Relaxed structures from a DFT study of RuF4 adsorbed on Ru/Si-terminated CsCl-type RuSi(110)

They can include metastable forms and reference structures, such as a clean host or a free molecule. Learned potentials proposed many of the starting structures, and made any amorphous part.

A slab (F4Ru33Si32), relaxed in rev-vdW-DF2 with the first 32 atoms held:
69
Lattice="10.1525 0 0 -3.3842 9.5719 0 0 0 22.5" pbc="T T F"
Ru 0.846 1.196 6
Si 3.384 1.196 6
Ru 5.922 1.196 6
Si 8.46 1.196 6
Si 0 3.59 6
Ru 2.538 3.59 6
Si 5.076 3.59 6
Ru 7.614 3.59 6
Ru -0.846 5.982 6
Si 1.692 5.982 6
Ru 4.23 5.982 6
Si 6.768 5.982 6
Si -1.692 8.375 6
Ru 0.846 8.375 6
Si 3.384 8.375 6
Ru 5.922 8.375 6
Si 0 0 8.072
Ru 2.538 0 8.072
Si 5.076 0 8.072
Ru 7.614 0 8.072
Ru -0.846 2.393 8.072
Si 1.692 2.393 8.072
Ru 4.23 2.393 8.072
Si 6.768 2.393 8.072
Si -1.692 4.786 8.072
Ru 0.846 4.786 8.072
Si 3.384 4.786 8.072
Ru 5.922 4.786 8.072
Ru -2.538 7.179 8.072
Si 0 7.179 8.072
Ru 2.538 7.179 8.072
Si 5.076 7.179 8.072
Ru 0.857 1.213 10.099
Ru 5.969 1.158 10.107
Ru 2.54 3.592 10.08
Ru 7.616 3.59 10.073
Ru -0.898 6.013 10.107
Ru 4.229 5.981 10.067
Ru 0.846 8.377 10.073
Ru 5.943 8.404 10.072
Si 3.384 1.196 10.158
Si 8.467 1.183 10.209
Si 0 3.589 10.158
Si 5.073 3.584 10.151
Si 1.688 5.978 10.151
Si 6.733 6.01 10.238
Si -1.707 8.377 10.209
Si 3.422 8.351 10.238
Ru 2.582 0.011 12.109
Ru -0.851 2.438 12.11
Ru 4.252 2.371 12.093
Ru 5.89 4.719 12.118
Ru 0.819 4.799 12.093
Ru 2.486 7.126 12.118
Si 6.777 2.335 12.234
Si 8.439 4.802 12.218
Si -0.058 7.168 12.235
Ru 7.578 7.188 12.224
Ru 4.251 9.541 12.223
Si 1.714 9.557 12.218
Si 0.063 0.089 12.328
Si 1.739 2.459 12.258
Si 3.33 4.71 12.297
Si 4.82 6.816 12.736
F 0.313 0.443 14.131
Ru 5.899 8.344 14.236
F 7.549 7.223 14.434
F 4.292 9.526 14.433
F 4.71 6.662 14.515

A slab (F4Ru33Si32), relaxed in rev-vdW-DF2 with the first 32 atoms held:
69
Lattice="10.1525 0 0 -3.3842 9.5719 0 0 0 22.5" pbc="T T F"
Ru 0.846 1.196 6
Si 3.384 1.196 6
Ru 5.922 1.196 6
Si 8.46 1.196 6
Si 0 3.59 6
Ru 2.538 3.59 6
Si 5.076 3.59 6
Ru 7.614 3.59 6
Ru -0.846 5.982 6
Si 1.692 5.982 6
Ru 4.23 5.982 6
Si 6.768 5.982 6
Si -1.692 8.375 6
Ru 0.846 8.375 6
Si 3.384 8.375 6
Ru 5.922 8.375 6
Si 0 0 8.072
Ru 2.538 0 8.072
Si 5.076 0 8.072
Ru 7.614 0 8.072
Ru -0.846 2.393 8.072
Si 1.692 2.393 8.072
Ru 4.23 2.393 8.072
Si 6.768 2.393 8.072
Si -1.692 4.786 8.072
Ru 0.846 4.786 8.072
Si 3.384 4.786 8.072
Ru 5.922 4.786 8.072
Ru -2.538 7.179 8.072
Si 0 7.179 8.072
Ru 2.538 7.179 8.072
Si 5.076 7.179 8.072
Ru 4.212 5.995 10.008
Ru 0.864 8.363 10.008
Ru 0.87 1.18 10.112
Ru 5.94 1.234 10.051
Ru 2.52 3.552 10.05
Ru 7.591 3.606 10.112
Ru -0.876 5.953 10.05
Ru 5.952 8.405 10.051
Si 3.417 1.163 10.209
Si 8.467 1.205 10.176
Si -0.007 3.58 10.176
Si 5.044 3.623 10.209
Si 1.668 5.948 10.159
Si 6.726 6.002 10.209
Si -1.65 8.356 10.209
Si 3.409 8.41 10.158
Ru 7.617 0.004 12.101
Ru -0.845 2.393 12.118
Ru 0.843 4.782 12.101
Ru 2.539 7.179 12.074
Si 1.713 2.393 12.245
Ru 4.23 2.394 12.161
Si 6.748 2.392 12.247
Si -1.698 4.807 12.246
Ru 5.842 4.842 12.161
Ru -2.538 7.18 12.161
Ru -0.766 9.515 12.16
Si -3.377 9.554 12.246
Si 3.375 4.799 12.707
Si 0.015 7.175 12.707
Si 5.06 7.183 12.705
Si 1.701 9.559 12.705
F 3.083 5.129 14.453
F 0.424 7.01 14.453
Ru 2.539 7.18 14.496
F 4.654 7.349 14.451
F 1.994 9.23 14.452

A slab (F4Ru33Si32), relaxed in rev-vdW-DF2 with the first 32 atoms held:
69
Lattice="10.1525 0 0 -3.3842 9.5719 0 0 0 22.5" pbc="T T F"
Ru 0.846 1.196 6
Si 3.384 1.196 6
Ru 5.922 1.196 6
Si 8.46 1.196 6
Si 0 3.59 6
Ru 2.538 3.59 6
Si 5.076 3.59 6
Ru 7.614 3.59 6
Ru -0.846 5.982 6
Si 1.692 5.982 6
Ru 4.23 5.982 6
Si 6.768 5.982 6
Si -1.692 8.375 6
Ru 0.846 8.375 6
Si 3.384 8.375 6
Ru 5.922 8.375 6
Si 0 0 8.072
Ru 2.538 0 8.072
Si 5.076 0 8.072
Ru 7.614 0 8.072
Ru -0.846 2.393 8.072
Si 1.692 2.393 8.072
Ru 4.23 2.393 8.072
Si 6.768 2.393 8.072
Si -1.692 4.786 8.072
Ru 0.846 4.786 8.072
Si 3.384 4.786 8.072
Ru 5.922 4.786 8.072
Ru -2.538 7.179 8.072
Si 0 7.179 8.072
Ru 2.538 7.179 8.072
Si 5.076 7.179 8.072
Ru 5.932 8.402 10.049
Ru 0.863 1.212 10.084
Ru 5.926 1.194 10.081
Ru 2.513 3.612 10.137
Ru 7.626 3.587 10.079
Ru -0.835 5.972 10.093
Ru 4.191 5.981 10.089
Ru 0.873 8.361 10.103
Si 3.375 1.188 10.173
Si 8.466 1.192 10.162
Si 0 3.595 10.213
Si 5.083 3.581 10.168
Si 1.682 5.984 10.228
Si 6.737 6.001 10.177
Si -1.704 8.376 10.17
Si 3.417 8.358 10.207
Ru 7.632 0.01 12.129
Ru 9.309 2.347 12.123
Ru 4.22 2.358 12.109
Ru 5.97 4.77 12.107
Ru 7.553 7.183 12.12
Ru -0.847 9.539 12.122
Si 5.079 0.013 12.201
Si 1.671 2.339 12.228
Ru 0.769 4.845 12.208
Si 3.509 4.758 12.215
Si 8.461 4.76 12.248
Si -0.095 7.178 12.213
Ru 2.547 7.175 12.205
Si 6.77 2.388 12.255
Si 6.754 9.519 12.3
Si 5.09 7.206 12.706
F 1.389 4.658 14.338
Ru 3.147 5.619 14.333
F 2.121 7.333 14.307
F 4.911 6.902 14.414
F 4.069 4.171 15.148

A slab (F4Ru33Si32, net moment 1 μB), relaxed in rev-vdW-DF2 with the first 32 atoms held:
69
Lattice="10.1525 0 0 -3.3842 9.5719 0 0 0 22.5" pbc="T T F"
Ru 0.846 1.196 6
Si 3.384 1.196 6
Ru 5.922 1.196 6
Si 8.46 1.196 6
Si 0 3.59 6
Ru 2.538 3.59 6
Si 5.076 3.59 6
Ru 7.614 3.59 6
Ru -0.846 5.982 6
Si 1.692 5.982 6
Ru 4.23 5.982 6
Si 6.768 5.982 6
Si -1.692 8.375 6
Ru 0.846 8.375 6
Si 3.384 8.375 6
Ru 5.922 8.375 6
Si 0 0 8.072
Ru 2.538 0 8.072
Si 5.076 0 8.072
Ru 7.614 0 8.072
Ru -0.846 2.393 8.072
Si 1.692 2.393 8.072
Ru 4.23 2.393 8.072
Si 6.768 2.393 8.072
Si -1.692 4.786 8.072
Ru 0.846 4.786 8.072
Si 3.384 4.786 8.072
Ru 5.922 4.786 8.072
Ru -2.538 7.179 8.072
Si 0 7.179 8.072
Ru 2.538 7.179 8.072
Si 5.076 7.179 8.072
Ru -0.869 5.959 10.043
Ru 4.21 5.997 10.015
Ru 0.889 8.383 10.05
Ru 0.855 1.189 10.104
Ru 5.928 1.212 10.095
Ru 2.52 3.563 10.056
Ru 7.591 3.592 10.102
Ru 5.952 8.402 10.064
Si 3.383 1.188 10.186
Si 8.464 1.2 10.188
Si -0.003 3.581 10.174
Si 5.047 3.624 10.201
Si 1.667 5.958 10.172
Si 6.731 6.005 10.207
Si -1.657 8.351 10.207
Si 3.432 8.384 10.161
Ru -0.845 2.4 12.123
Ru 4.212 2.414 12.136
Ru 0.832 4.792 12.107
Ru 2.57 7.152 12.128
Ru -0.814 9.521 12.142
Ru 4.24 9.558 12.122
Si 6.768 2.426 12.238
Si -1.694 4.813 12.246
Ru 5.861 4.841 12.15
Ru -2.51 7.173 12.169
Si 1.665 9.542 12.224
Si 1.704 2.401 12.257
Si 6.758 9.545 12.258
Si 3.377 4.761 12.689
Si 5.118 7.192 12.728
Si 0.06 7.202 12.774
F 3.108 4.996 14.425
F 0.506 7.072 14.497
Ru 2.642 7.109 14.55
F 4.735 7.253 14.483
F 2.424 8.957 14.917

A slab (F4Ru33Si32, net moment 1.7 μB), relaxed in rev-vdW-DF2 with the first 32 atoms held:
69
Lattice="10.1525 0 0 -3.3842 9.5719 0 0 0 22.5" pbc="T T F"
Ru 0.846 1.196 6
Si 3.384 1.196 6
Ru 5.922 1.196 6
Si 8.46 1.196 6
Si 0 3.59 6
Ru 2.538 3.59 6
Si 5.076 3.59 6
Ru 7.614 3.59 6
Ru -0.846 5.982 6
Si 1.692 5.982 6
Ru 4.23 5.982 6
Si 6.768 5.982 6
Si -1.692 8.375 6
Ru 0.846 8.375 6
Si 3.384 8.375 6
Ru 5.922 8.375 6
Si 0 0 8.072
Ru 2.538 0 8.072
Si 5.076 0 8.072
Ru 7.614 0 8.072
Ru -0.846 2.393 8.072
Si 1.692 2.393 8.072
Ru 4.23 2.393 8.072
Si 6.768 2.393 8.072
Si -1.692 4.786 8.072
Ru 0.846 4.786 8.072
Si 3.384 4.786 8.072
Ru 5.922 4.786 8.072
Ru -2.538 7.179 8.072
Si 0 7.179 8.072
Ru 2.538 7.179 8.072
Si 5.076 7.179 8.072
Ru 0.823 1.208 10.098
Ru 5.925 1.197 10.076
Ru 2.519 3.608 10.098
Ru 7.596 3.599 10.125
Ru -0.861 5.999 10.124
Ru 4.256 5.963 10.109
Ru 0.846 8.374 10.076
Ru 5.951 8.358 10.11
Si 3.379 1.2 10.158
Si 8.466 1.188 10.197
Si 0.021 3.574 10.206
Si 5.061 3.589 10.204
Si 1.702 5.98 10.196
Si 6.752 5.994 10.229
Si -1.697 8.39 10.204
Si 3.385 8.375 10.168
Ru 2.559 0.034 12.118
Ru 4.207 2.36 12.117
Si -1.647 4.754 12.057
Ru 2.551 7.198 12.121
Ru 4.218 9.552 12.121
Si 6.697 2.3 12.187
Ru -0.825 2.354 12.173
Ru 0.89 4.779 12.173
Ru 5.895 4.791 12.217
Ru 7.604 7.199 12.219
Si 0.062 7.278 12.187
Si 1.688 2.397 12.282
Si 3.389 4.773 12.255
Si 5.063 7.188 12.252
Si -3.371 9.571 12.255
Si 1.702 9.565 12.343
F 8.57 3.048 14.296
Ru 8.165 5.001 14.296
F -0.012 5.278 14.292
F 6.21 4.696 14.44
F -2.365 6.942 14.444
